Relaxed crystal structures

Zn2Sn2SbP3 (C2), relaxed in r2SCANh:
{"group": "C2", "cell": {"a": 12.971, "b": 5.803, "c": 5.816, "beta": 116.5}, "sites": [["Zn", "4c", 0.1349, 0, 0.8622], ["Sn", "4c", 0.1286, 0.5344, 0.3916], ["Sb", "2a", 0, 0.2362, 0], ["P", "2b", 0, 0.7918, 0.5], ["P", "4c", 0.25, 0.2701, 0.7656]]}
